Relaxed structures from a DFT study of an interstitial O2 molecule in amorphous In-Ga-Zn oxide (In:Ga:Zn = 3:2:1)

They can include metastable forms and reference structures, such as a clean host or a free molecule. Learned potentials proposed many of the starting structures, and made any amorphous part.

A periodic cell (Ga24In36O104Zn12, net moment 2 μB), relaxed in r2SCAN:
176
Lattice="12.9798 0 0 0 12.9798 0 0 0 12.9798" pbc="T T T"
O 2.37 3.275 0.019
O 3.671 11.21 0.133
O 1.883 6.558 0.16
O 11.618 10.074 0.152
O 4.528 4.968 0.285
Ga 10.023 1.097 0.545
In 8.095 3.315 0.543
In 8.239 7.584 0.508
In 10.955 5.061 0.669
O 0.898 9.045 0.668
O 8.178 1.114 0.797
In 4.559 2.933 0.751
O 4.281 8.568 0.838
Ga 0.94 3.737 1.104
O 8.942 5.475 1.081
Zn 4.055 12.978 1.08
O 10.177 2.866 1.222
O 12.093 6.82 1.179
O 11.118 12.805 1.239
In 9.768 10.91 1.413
In 0.213 0.406 1.488
Ga 5.724 5.784 1.517
Zn 2.807 7.548 1.566
Ga 4.658 10.155 1.657
O 0.743 11.397 1.814
O 9.285 8.73 1.912
O 0.073 2.37 2.014
O 6.756 4.144 2.038
O 2.399 0.433 2.087
O 5.368 11.866 2.054
O 5.387 1.489 2.151
In 7.074 0.178 2.361
O 1.519 4.852 2.492
O 4.266 6.356 2.595
O 6.957 6.802 2.615
In 0.067 9.441 2.642
O 3.984 3.497 2.751
O 8.395 11.602 2.79
O 11.434 4.805 2.884
O 3.185 10.414 2.908
O 11.149 10.411 2.918
In 11.309 2.755 3.142
In 0.041 6.241 3.053
O 1.558 7.814 3.054
In 8.254 5.228 3.22
O 5.808 9.574 3.152
Ga 3.181 5.032 3.314
Ga 1.769 11.872 3.424
In 3.352 1.658 3.496
Zn 6.106 2.883 3.55
Ga 10.08 8.236 3.547
O 10.367 0.913 3.78
O 11.913 7.97 3.849
O 0.144 0.077 3.868
In 5.619 7.648 3.924
O 7.442 1.372 4.169
In 7.563 10.233 4.177
In 4.616 11.399 4.152
In 11.278 12.014 4.171
O 9.489 6.55 4.301
O 9.321 3.649 4.36
O 0.908 10.45 4.354
In 2.482 9.071 4.615
O 3.026 12.771 4.585
Ga 9.114 1.787 4.762
O 1.864 2.433 4.831
O 6.627 4.341 4.883
Zn 10.912 5.205 4.857
O 3.913 7.623 4.943
O 9.207 9.217 4.862
O 6.442 11.846 4.905
O 4.833 1.874 5.014
Ga 0.412 1.377 5.152
O 3.204 4.936 5.162
O 12.926 5.588 5.197
O 12.059 2.635 5.262
O 6.612 8.509 5.626
Zn 12.678 7.531 5.707
O 3.89 10.308 5.764
In 6.359 0.602 6.029
In 4.955 3.728 6.132
In 1.334 4.132 6.071
Zn 8.461 7.765 6.063
O 1.479 8.042 6.215
O 11.127 11.494 6.158
Zn 3.064 1.104 6.281
In 8.245 4.123 6.377
O 9.369 1.921 6.596
In 3.336 6.641 6.608
O 1.019 0.624 6.782
O 10.428 4.748 6.771
O 11.102 7.759 6.821
O 7.84 6.117 6.894
O 6.584 2.431 7.01
O 3.28 2.913 7.152
O 4.473 0.035 7.275
Ga 5.81 8.724 7.279
Ga 4.265 11.166 7.314
O 7.809 12.579 7.3
In 11.256 2.838 7.359
In 10.64 9.748 7.53
In 12.564 12.222 7.511
Zn 1.531 9.316 7.602
O 4.99 5.249 7.686
O 2.046 5.454 7.674
O 8.564 9.262 7.659
O 0.345 3.151 7.774
Ga 10.849 6.236 7.832
O 4.063 8.228 7.767
Ga 9.478 0.293 7.903
O 5.923 10.491 7.868
O 12.767 10.204 8.07
O 11.303 0.818 8.163
Ga 7.803 10.944 8.239
Ga 6.66 5.874 8.34
O 2.754 10.698 8.283
O 7.924 4 8.535
O 9.752 11.508 8.624
Ga 0.983 1.714 8.737
Ga 7.213 2.301 8.749
O 6.474 7.734 8.694
In 3.149 4.066 8.893
Zn 4.33 0.908 9.044
O 12.159 5.856 9.043
Zn 0.983 6.401 9.057
O 9.619 6.63 9.17
O 8.677 1.27 9.324
O 1.559 8.213 9.298
O 0.779 12.825 9.285
O 2.688 1.941 9.524
O 10.742 3.374 9.513
In 8.247 8.254 9.656
O 10.734 8.989 9.712
Ga 2.155 11.662 9.705
O 5.877 1.683 9.786
In 3.596 8.393 9.781
In 12.821 9.501 10.146
O 7.862 10.334 10.1
In 9.071 4.86 10.183
O 7.147 5.785 10.196
O 1.493 4.912 10.314
O 3.667 12.461 10.33
O 0.252 2.143 10.527
Ga 9.786 2.113 10.511
In 12.442 4.253 10.623
Zn 9.976 10.839 10.552
O 4.139 4.162 10.654
Ga 10.766 7.27 10.739
O 1.614 10.429 10.942
O 11.837 11.259 10.861
In 12.391 0.213 11.022
O 4.761 9.611 10.973
O 4.265 6.991 11.193
O 12.538 7.713 11.276
O 8.801 3.291 11.523
In 5.818 5.007 11.504
O 10.75 5.488 11.461
Ga 4.588 11.366 11.491
In 2.272 1.694 11.603
O 9.095 7.755 11.553
O 10.607 1.049 11.726
Zn 6.01 1.217 11.65
O 6.208 12.167 11.842
In 2.84 5.294 11.9
Ga 7.426 10.758 11.886
Ga 5.29 8.205 12.298
O 1.012 0.11 12.445
O 6.287 3.051 12.43
O 9.126 11.147 12.429
O 4.137 1.214 12.507
O 12.702 4.243 12.809
O 11.037 9.037 12.834
O 6.82 9.264 12.788
O 6.414 6.649 12.919
Ga 0.306 7.439 12.927
In 1.608 10.885 12.965

A periodic cell (Ga24In36O104Zn12, net moment 2 μB), relaxed in HSE06:
176
Lattice="12.9798 0 0 0 12.9798 0 0 0 12.9798" pbc="T T T"
O 2.359 3.284 0.011
In 1.613 10.881 0.002
O 1.901 6.602 0.122
O 11.595 10.11 0.122
O 3.66 11.221 0.149
O 4.529 4.966 0.293
Ga 10.024 1.105 0.53
In 8.094 3.313 0.531
In 8.266 7.577 0.454
In 10.959 5.057 0.665
O 0.855 9.069 0.678
O 8.181 1.121 0.797
In 4.566 2.939 0.757
O 4.29 8.587 0.851
Zn 4.044 0.008 1.099
Ga 0.931 3.729 1.108
O 8.952 5.479 1.072
O 10.168 2.866 1.218
O 12.107 6.796 1.162
O 11.119 12.823 1.227
In 9.738 10.919 1.43
In 0.209 0.404 1.494
Ga 5.731 5.778 1.537
Zn 2.821 7.53 1.574
Ga 4.638 10.165 1.688
O 0.755 11.412 1.816
O 9.296 8.713 1.873
O 0.067 2.361 2.012
O 6.776 4.136 2.04
O 2.397 0.451 2.108
O 5.392 1.495 2.143
O 5.354 11.87 2.085
In 7.062 0.187 2.339
O 1.524 4.867 2.471
O 4.256 6.345 2.597
In 0.058 9.452 2.648
O 3.97 3.486 2.748
O 6.932 6.766 2.674
O 8.342 11.593 2.769
O 11.459 4.785 2.87
O 3.181 10.421 2.932
O 11.149 10.448 2.9
In 0.041 6.246 3.036
O 1.547 7.823 3.048
In 11.304 2.743 3.131
In 8.269 5.222 3.201
O 5.793 9.568 3.171
Ga 3.177 5.022 3.318
Ga 1.766 11.88 3.433
In 3.344 1.665 3.515
Ga 10.058 8.207 3.518
Zn 6.116 2.869 3.559
O 10.375 0.903 3.794
O 11.899 7.975 3.819
O 0.149 0.08 3.88
In 5.605 7.65 3.945
O 7.442 1.339 4.167
In 7.536 10.244 4.17
In 4.598 11.4 4.18
In 11.302 12.014 4.183
O 9.319 3.64 4.336
O 9.507 6.525 4.269
O 0.905 10.447 4.34
In 2.467 9.067 4.621
O 3.022 12.777 4.588
Ga 9.11 1.785 4.749
Zn 10.928 5.19 4.84
O 9.156 9.19 4.806
O 1.863 2.441 4.852
O 6.635 4.295 4.912
O 3.894 7.62 4.944
O 6.415 11.819 4.947
O 4.829 1.868 5.018
Ga 0.412 1.384 5.162
O 12.048 2.626 5.248
O 3.205 4.933 5.167
O 12.943 5.591 5.179
O 6.586 8.49 5.649
Zn 12.682 7.536 5.684
O 3.853 10.314 5.777
In 6.354 0.594 6.029
In 1.348 4.148 6.073
Zn 8.441 7.771 6.058
O 11.171 11.458 6.15
In 4.969 3.712 6.153
O 1.478 8.055 6.225
Zn 3.063 1.101 6.294
In 8.26 4.118 6.374
O 9.352 1.949 6.58
In 3.356 6.638 6.615
O 1.008 0.62 6.783
O 10.454 4.749 6.764
O 11.117 7.764 6.819
O 7.856 6.104 6.886
O 6.559 2.397 7.029
O 3.299 2.914 7.174
O 4.464 0.021 7.287
In 11.259 2.838 7.338
Ga 5.83 8.712 7.315
Ga 4.267 11.153 7.327
O 7.814 12.584 7.29
In 10.663 9.747 7.536
In 12.562 12.226 7.517
Zn 1.536 9.311 7.63
O 8.587 9.278 7.641
O 5.011 5.256 7.669
O 2.061 5.459 7.68
O 0.348 3.144 7.752
Ga 10.854 6.239 7.822
O 4.095 8.195 7.801
Ga 9.471 0.304 7.895
O 5.931 10.485 7.873
O 11.292 0.823 8.105
O 12.778 10.218 8.09
Ga 7.816 10.949 8.22
Ga 6.68 5.869 8.337
O 2.771 10.687 8.316
O 7.941 3.982 8.516
O 9.757 11.517 8.596
Ga 0.979 1.724 8.748
Ga 7.214 2.295 8.749
O 6.539 7.728 8.706
In 3.143 4.066 8.898
Zn 4.329 0.905 9.055
O 12.141 5.91 9.078
Zn 0.987 6.4 9.068
O 9.613 6.609 9.153
O 8.686 1.274 9.319
O 1.575 8.213 9.326
O 0.778 12.836 9.283
O 2.681 1.95 9.542
O 10.756 3.372 9.506
In 8.309 8.279 9.637
O 10.734 8.977 9.684
Ga 2.146 11.665 9.713
O 5.884 1.674 9.791
In 3.601 8.379 9.799
O 7.888 10.349 10.087
In 9.067 4.852 10.176
O 7.136 5.724 10.189
In 12.807 9.518 10.152
O 1.48 4.906 10.324
O 3.651 12.465 10.35
O 0.243 2.139 10.525
Ga 9.795 2.119 10.502
Zn 9.966 10.873 10.533
O 4.128 4.204 10.646
In 12.439 4.247 10.633
Ga 10.801 7.23 10.695
O 11.822 11.281 10.823
In 12.401 0.213 11.037
O 4.727 9.616 10.992
O 1.571 10.463 10.962
O 4.289 6.996 11.207
O 12.531 7.743 11.283
O 8.808 3.289 11.516
In 5.802 5.026 11.517
O 10.756 5.467 11.452
O 9.128 7.73 11.519
Ga 4.573 11.368 11.504
In 2.267 1.699 11.613
O 10.613 1.053 11.713
Zn 5.995 1.226 11.654
O 6.199 12.152 11.847
In 2.83 5.284 11.911
Ga 7.426 10.756 11.872
Ga 5.292 8.21 12.312
O 6.285 3.068 12.435
O 9.113 11.149 12.446
O 1.007 0.131 12.454
O 4.128 1.23 12.522
O 6.846 9.235 12.735
O 12.693 4.226 12.812
O 11.037 9.091 12.808
O 6.423 6.645 12.95
Ga 0.309 7.457 12.926

A periodic cell (Ga24In36O104Zn12, charge -1, net moment 1 μB), relaxed in r2SCAN:
176
Lattice="12.9798 0 0 0 12.9798 0 0 0 12.9798" pbc="T T T"
O 2.386 3.29 0.014
O 1.9 6.774 0.054
O 3.653 11.195 0.135
O 4.517 4.986 0.295
Ga 10.044 1.075 0.531
In 8.116 3.313 0.526
In 8.278 7.549 0.494
O 0.442 9.243 0.561
In 4.574 2.938 0.749
In 10.972 5.032 0.657
O 8.197 1.115 0.768
O 4.317 8.56 0.84
Ga 0.953 3.727 1.107
O 8.948 5.429 1.062
O 11.178 12.778 1.148
Zn 4.053 12.973 1.075
O 10.212 2.85 1.182
O 12.078 6.79 1.178
In 9.898 10.827 1.319
In 0.236 0.408 1.519
Ga 5.755 5.778 1.52
Zn 2.886 7.481 1.576
Ga 4.679 10.15 1.657
O 9.474 8.655 1.786
O 0.806 11.425 1.858
O 0.113 2.371 2.032
O 6.749 4.13 2.022
O 5.377 11.862 2.028
O 2.423 0.468 2.086
O 5.408 1.482 2.133
In 7.095 0.155 2.327
O 1.587 4.919 2.412
O 4.3 6.351 2.599
O 6.988 6.793 2.627
O 8.423 11.554 2.624
O 4 3.49 2.75
In 0.037 9.481 2.651
O 11.535 4.772 2.841
O 3.218 10.396 2.905
O 11.167 10.479 2.91
In 0.074 6.257 3.029
O 1.561 7.867 2.953
In 11.317 2.751 3.12
In 8.248 5.169 3.224
O 5.854 9.587 3.157
Ga 3.214 5.024 3.317
In 3.368 1.656 3.504
Zn 6.131 2.848 3.544
Ga 10.097 8.095 3.475
Ga 1.776 11.87 3.466
O 10.406 0.93 3.7
O 11.938 7.964 3.837
O 0.147 0.064 3.912
In 5.662 7.671 3.941
O 7.453 1.361 4.135
In 7.645 10.302 4.123
In 4.628 11.381 4.148
O 9.581 6.424 4.21
In 11.237 12.028 4.246
O 9.379 3.602 4.273
O 0.949 10.426 4.355
In 2.494 9.054 4.599
O 3.04 12.767 4.591
Ga 9.132 1.748 4.724
O 9.129 9.017 4.727
O 1.87 2.435 4.829
Zn 10.975 5.14 4.832
O 6.436 11.901 4.849
O 6.68 4.318 4.869
O 3.908 7.593 4.905
O 4.84 1.883 5.013
Ga 0.423 1.377 5.175
O 3.23 4.93 5.16
O 12.978 5.582 5.174
O 12.068 2.63 5.267
Zn 12.687 7.53 5.695
O 6.582 8.475 5.671
O 3.901 10.288 5.756
O 9.384 12.488 5.807
O 8.747 11.331 5.878
In 6.339 0.6 6.052
In 4.981 3.733 6.133
In 1.365 4.124 6.089
Zn 8.43 7.781 6.101
O 11.549 11.13 6.087
O 1.492 8.036 6.219
Zn 3.07 1.11 6.297
In 8.285 4.086 6.379
O 9.31 2.05 6.561
In 3.354 6.643 6.604
O 1.061 0.635 6.814
O 10.465 4.743 6.755
O 11.134 7.744 6.831
O 7.882 6.092 6.893
O 6.548 2.44 7.016
O 3.278 2.933 7.141
O 4.443 0.02 7.277
In 11.269 2.827 7.344
Ga 5.807 8.696 7.316
Ga 4.262 11.146 7.309
In 12.631 12.169 7.505
Zn 1.508 9.273 7.649
In 10.679 9.724 7.556
O 5.014 5.25 7.68
O 2.072 5.453 7.681
O 8.576 9.237 7.673
O 7.53 12.763 7.66
Ga 9.429 0.285 7.819
O 0.36 3.144 7.786
Ga 10.868 6.222 7.829
O 4.06 8.21 7.792
O 5.917 10.467 7.863
O 11.292 0.768 7.97
O 12.817 10.186 8.226
Ga 7.788 10.972 8.228
Ga 6.699 5.839 8.344
O 2.749 10.685 8.273
O 7.909 3.978 8.539
O 9.743 11.513 8.564
Ga 0.995 1.693 8.736
Ga 7.237 2.228 8.727
O 6.493 7.7 8.712
In 3.164 4.054 8.901
O 12.185 5.828 9.027
Zn 4.371 0.872 9.058
Zn 0.998 6.39 9.059
O 9.641 6.616 9.177
O 8.763 1.306 9.297
O 0.767 12.801 9.311
O 1.578 8.181 9.352
O 2.708 1.919 9.512
O 10.784 3.365 9.497
In 8.275 8.27 9.641
O 10.704 9.007 9.705
Ga 2.163 11.639 9.704
O 5.891 1.693 9.805
In 3.604 8.372 9.81
O 7.865 10.341 10.091
In 9.075 4.833 10.166
O 7.167 5.769 10.211
O 1.504 4.906 10.326
In 12.813 9.502 10.25
O 3.684 12.434 10.327
O 0.265 2.118 10.53
Ga 9.832 2.116 10.508
Zn 10.004 10.825 10.526
In 12.458 4.248 10.612
O 4.116 4.164 10.679
Ga 10.741 7.261 10.755
O 4.784 9.597 10.982
O 1.652 10.414 10.959
In 12.417 0.173 11.079
O 11.841 11.211 11.053
O 4.315 6.97 11.201
O 12.461 7.721 11.297
O 8.822 3.272 11.513
In 5.805 5.014 11.498
O 10.746 5.465 11.456
Ga 4.595 11.351 11.507
In 2.289 1.708 11.595
O 9.118 7.795 11.56
O 10.631 1.036 11.71
Zn 6.028 1.211 11.661
In 2.818 5.327 11.929
Ga 7.454 10.74 11.882
O 6.223 12.147 11.865
Ga 5.328 8.198 12.301
O 6.295 3.063 12.427
O 9.18 11.097 12.392
O 1.05 0.117 12.467
O 4.149 1.214 12.501
O 12.736 4.241 12.795
O 6.854 9.248 12.791
O 6.441 6.635 12.926
Ga 0.231 7.518 12.949
In 1.572 10.905 12.971

A periodic cell (Ga24In36O104Zn12, charge -1, net moment 1 μB), relaxed in HSE06:
176
Lattice="12.9798 0 0 0 12.9798 0 0 0 12.9798" pbc="T T T"
O 2.373 3.305 0.006
O 1.899 6.777 0.043
O 3.645 11.21 0.15
O 4.52 4.984 0.298
Ga 10.054 1.093 0.5
In 8.121 3.324 0.508
In 8.29 7.549 0.46
O 0.457 9.251 0.572
O 8.209 1.131 0.741
In 10.975 5.039 0.658
In 4.58 2.947 0.752
O 4.315 8.584 0.862
Zn 4.052 0.005 1.091
Ga 0.941 3.736 1.108
O 8.953 5.435 1.052
O 11.186 12.795 1.113
O 10.209 2.856 1.162
O 12.087 6.786 1.169
In 9.899 10.841 1.307
In 0.24 0.413 1.517
Ga 5.756 5.771 1.542
Zn 2.882 7.474 1.579
Ga 4.663 10.167 1.688
O 9.469 8.655 1.765
O 0.813 11.441 1.848
O 0.103 2.367 2.016
O 6.765 4.12 2.025
O 2.428 0.476 2.111
O 5.419 1.49 2.111
O 5.371 11.869 2.066
In 7.093 0.177 2.271
O 1.58 4.926 2.412
O 8.379 11.555 2.545
O 4.283 6.339 2.597
In 0.028 9.489 2.645
O 3.98 3.476 2.74
O 6.956 6.756 2.686
O 11.564 4.759 2.82
O 3.218 10.414 2.933
O 11.17 10.513 2.89
In 0.07 6.266 3.02
O 1.541 7.88 2.951
In 11.306 2.746 3.101
In 8.253 5.156 3.219
O 5.845 9.587 3.183
Ga 3.208 5.011 3.319
In 3.371 1.66 3.524
Ga 10.067 8.078 3.458
Ga 1.798 11.88 3.454
Zn 6.161 2.82 3.554
O 10.44 0.91 3.698
O 11.914 7.977 3.816
O 0.18 0.08 3.91
In 5.639 7.676 3.962
O 7.468 1.31 4.116
In 7.649 10.341 4.063
O 9.398 3.572 4.211
O 9.598 6.4 4.175
In 4.63 11.373 4.185
In 11.316 12.03 4.243
O 0.939 10.438 4.327
In 2.466 9.061 4.608
O 3.057 12.769 4.593
Ga 9.145 1.724 4.709
O 9.038 8.988 4.675
Zn 10.988 5.123 4.813
O 1.884 2.439 4.856
O 6.714 4.268 4.895
O 3.866 7.59 4.889
O 6.433 11.839 4.925
O 4.862 1.877 5.005
Ga 0.431 1.389 5.183
O 3.238 4.919 5.163
O 0.011 5.59 5.159
O 12.068 2.626 5.254
Zn 12.677 7.538 5.677
O 6.514 8.384 5.725
O 3.863 10.287 5.771
O 8.898 11.394 5.766
O 9.377 12.598 5.832
In 6.348 0.575 6.057
In 5.005 3.708 6.148
In 1.372 4.137 6.084
Zn 8.38 7.793 6.109
O 11.552 11.157 6.094
O 1.478 8.054 6.227
Zn 3.068 1.099 6.311
In 8.312 4.083 6.382
O 9.306 2.102 6.535
In 3.362 6.639 6.595
O 10.492 4.75 6.747
O 1.048 0.629 6.814
O 11.143 7.76 6.842
O 7.914 6.074 6.905
O 6.533 2.39 7.033
O 3.314 2.92 7.164
O 4.44 0.002 7.285
In 11.269 2.824 7.324
Ga 4.254 11.131 7.322
Ga 5.789 8.665 7.367
In 12.62 12.185 7.52
In 10.684 9.733 7.561
O 7.544 12.704 7.646
O 5.038 5.244 7.658
O 2.088 5.449 7.676
Zn 1.498 9.271 7.674
O 8.579 9.255 7.66
Ga 9.426 0.254 7.838
O 0.362 3.134 7.76
Ga 10.872 6.228 7.825
O 4.056 8.16 7.84
O 5.892 10.437 7.89
O 11.274 0.776 7.959
O 12.807 10.206 8.24
Ga 7.767 10.946 8.246
Ga 6.717 5.821 8.342
O 2.746 10.68 8.294
O 7.91 3.97 8.529
O 9.753 11.498 8.573
Ga 7.233 2.235 8.733
O 6.535 7.679 8.731
Ga 0.993 1.709 8.75
In 3.171 4.056 8.897
O 12.178 5.856 9.045
Zn 4.366 0.871 9.062
Zn 1.004 6.382 9.057
O 9.642 6.605 9.175
O 8.759 1.306 9.28
O 0.766 12.817 9.314
O 1.572 8.181 9.376
O 2.702 1.93 9.532
O 10.791 3.371 9.488
In 8.308 8.275 9.628
O 10.697 9.004 9.698
Ga 2.155 11.646 9.711
O 5.897 1.677 9.808
In 3.583 8.364 9.842
O 7.858 10.328 10.089
In 9.074 4.83 10.163
O 7.161 5.72 10.214
O 1.499 4.905 10.331
In 12.799 9.519 10.256
O 3.676 12.433 10.337
O 0.259 2.124 10.53
Ga 9.835 2.121 10.483
Zn 10.01 10.827 10.53
In 12.454 4.255 10.617
O 4.115 4.213 10.662
Ga 10.752 7.247 10.743
O 4.746 9.599 11.005
O 1.625 10.438 10.97
O 11.844 11.228 11.045
In 12.425 0.18 11.088
O 4.314 6.984 11.227
O 12.444 7.758 11.314
O 8.826 3.268 11.496
In 5.796 5.032 11.514
O 10.748 5.459 11.451
O 9.124 7.777 11.54
Ga 4.583 11.353 11.519
In 2.281 1.723 11.605
O 10.634 1.04 11.68
Zn 6.014 1.223 11.664
In 2.812 5.323 11.932
Ga 7.45 10.733 11.877
O 6.216 12.133 11.875
Ga 5.319 8.206 12.325
O 6.295 3.083 12.43
O 9.176 11.078 12.387
O 1.05 0.139 12.469
O 4.138 1.234 12.512
O 12.725 4.242 12.794
O 6.862 9.232 12.766
O 6.441 6.64 12.958
Ga 0.235 7.531 12.95
In 1.574 10.912 12.975

A periodic cell (Ga24In36O104Zn12, charge -2), relaxed in r2SCAN:
176
Lattice="12.9798 0 0 0 12.9798 0 0 0 12.9798" pbc="T T T"
O 2.382 3.289 0.017
In 1.584 10.915 0.012
O 1.912 6.794 0.056
O 3.664 11.21 0.161
O 4.505 5.003 0.303
Ga 10.046 1.085 0.483
In 8.119 3.332 0.49
In 8.286 7.55 0.487
O 0.443 9.253 0.568
O 8.195 1.134 0.684
In 4.566 2.954 0.745
In 10.982 5.032 0.655
O 4.332 8.58 0.867
O 8.951 5.426 1.039
Zn 4.031 0.013 1.095
O 10.211 2.858 1.129
Ga 0.946 3.711 1.119
O 11.19 12.773 1.055
O 12.083 6.79 1.184
In 9.925 10.831 1.28
Ga 5.757 5.78 1.534
In 0.215 0.398 1.561
Zn 2.9 7.487 1.585
Ga 4.697 10.164 1.702
O 9.504 8.645 1.759
O 0.824 11.425 1.88
O 0.08 2.369 2.034
O 6.75 4.13 2.01
O 2.408 0.501 2.096
O 5.409 1.503 2.091
O 5.341 11.896 2.09
In 7.09 0.189 2.239
O 1.592 4.915 2.408
O 8.316 11.515 2.42
O 4.302 6.356 2.606
O 6.993 6.785 2.639
In 0.027 9.479 2.656
O 4.001 3.49 2.757
O 11.548 4.763 2.827
O 3.222 10.38 2.934
O 11.172 10.487 2.88
In 0.077 6.252 3.03
O 1.556 7.859 2.951
In 11.26 2.745 3.116
In 8.263 5.15 3.205
O 5.888 9.623 3.189
Ga 3.218 5.026 3.32
In 3.364 1.658 3.52
Zn 6.156 2.827 3.541
Ga 10.081 8.096 3.464
Ga 1.751 11.857 3.512
O 10.407 0.902 3.616
O 11.926 7.964 3.838
O 0.125 0.025 3.94
In 5.686 7.704 3.949
O 7.446 1.338 4.076
In 7.724 10.441 4.129
O 9.381 3.565 4.209
O 9.589 6.416 4.186
In 4.626 11.372 4.188
In 11.155 11.973 4.318
O 0.94 10.391 4.367
In 2.493 9.036 4.604
O 3.026 12.757 4.604
O 9.081 9.01 4.7
Ga 9.146 1.629 4.761
O 1.85 2.421 4.829
Zn 10.982 5.136 4.814
O 6.677 4.297 4.873
O 3.911 7.58 4.898
O 4.85 1.849 5.01
O 6.408 11.818 4.993
Ga 0.406 1.355 5.181
O 3.224 4.914 5.161
O 0.011 5.584 5.163
O 12.056 2.609 5.269
O 9.24 11.584 5.278
Zn 12.685 7.536 5.685
O 6.538 8.417 5.72
O 3.859 10.279 5.786
O 9.224 12.936 5.846
In 6.419 0.564 6.061
In 4.99 3.696 6.13
In 1.354 4.105 6.088
Zn 8.396 7.809 6.103
O 11.651 11.12 6.148
O 1.492 8.023 6.232
Zn 3.08 1.088 6.307
In 8.319 4.121 6.336
O 9.294 2.231 6.565
In 3.346 6.62 6.59
O 10.512 4.787 6.738
O 1.062 0.655 6.845
O 11.15 7.775 6.835
O 7.899 6.098 6.884
O 6.514 2.382 7.035
O 3.271 2.921 7.135
O 4.43 -0.001 7.301
In 11.246 2.823 7.332
Ga 5.764 8.644 7.345
Ga 4.257 11.131 7.332
In 10.686 9.753 7.541
In 12.635 12.191 7.568
O 5.021 5.213 7.683
O 2.068 5.436 7.68
Zn 1.496 9.262 7.661
O 8.568 9.261 7.652
O 7.486 12.641 7.722
Ga 9.399 0.196 7.806
O 0.34 3.157 7.8
Ga 10.883 6.247 7.822
O 4.033 8.145 7.829
O 5.856 10.397 7.937
O 11.257 0.769 7.999
Ga 6.718 5.8 8.342
O 12.85 10.197 8.282
O 2.771 10.635 8.329
Ga 7.719 10.905 8.288
O 7.86 4.013 8.525
O 9.758 11.477 8.587
Ga 1.003 1.708 8.739
Ga 7.225 2.258 8.73
O 6.507 7.662 8.715
In 3.19 4.054 8.892
Zn 4.382 0.864 9.064
O 12.172 5.881 9.067
Zn 1.008 6.377 9.056
O 8.747 1.306 9.236
O 9.637 6.604 9.164
O 0.789 12.81 9.346
O 1.565 8.169 9.375
O 2.716 1.929 9.519
O 10.777 3.383 9.479
In 8.283 8.241 9.64
O 10.707 8.991 9.701
Ga 2.169 11.627 9.727
O 5.891 1.701 9.82
In 3.579 8.405 9.838
O 7.836 10.29 10.107
In 9.074 4.828 10.163
O 7.181 5.777 10.234
O 1.502 4.9 10.329
In 12.828 9.487 10.272
O 3.684 12.44 10.348
Ga 9.828 2.101 10.447
O 0.265 2.121 10.538
Zn 10.034 10.801 10.524
In 12.457 4.244 10.611
O 4.115 4.186 10.681
Ga 10.758 7.243 10.738
O 4.782 9.61 11.009
O 1.679 10.398 10.988
In 12.423 0.167 11.106
O 11.868 11.197 11.077
O 4.311 6.989 11.217
O 12.457 7.719 11.322
O 8.798 3.238 11.462
In 5.795 5.048 11.504
O 10.746 5.447 11.455
Ga 4.601 11.366 11.533
In 2.29 1.702 11.6
O 9.132 7.772 11.555
O 10.619 1.029 11.657
Zn 6.039 1.228 11.674
In 2.805 5.328 11.935
Ga 7.462 10.733 11.893
O 6.238 12.149 11.886
Ga 5.327 8.211 12.319
O 9.201 11.081 12.349
O 6.285 3.092 12.419
O 1.056 0.119 12.489
O 4.153 1.218 12.501
O 12.752 4.252 12.796
O 6.865 9.244 12.801
O 6.439 6.644 12.941
Ga 0.238 7.525 12.965
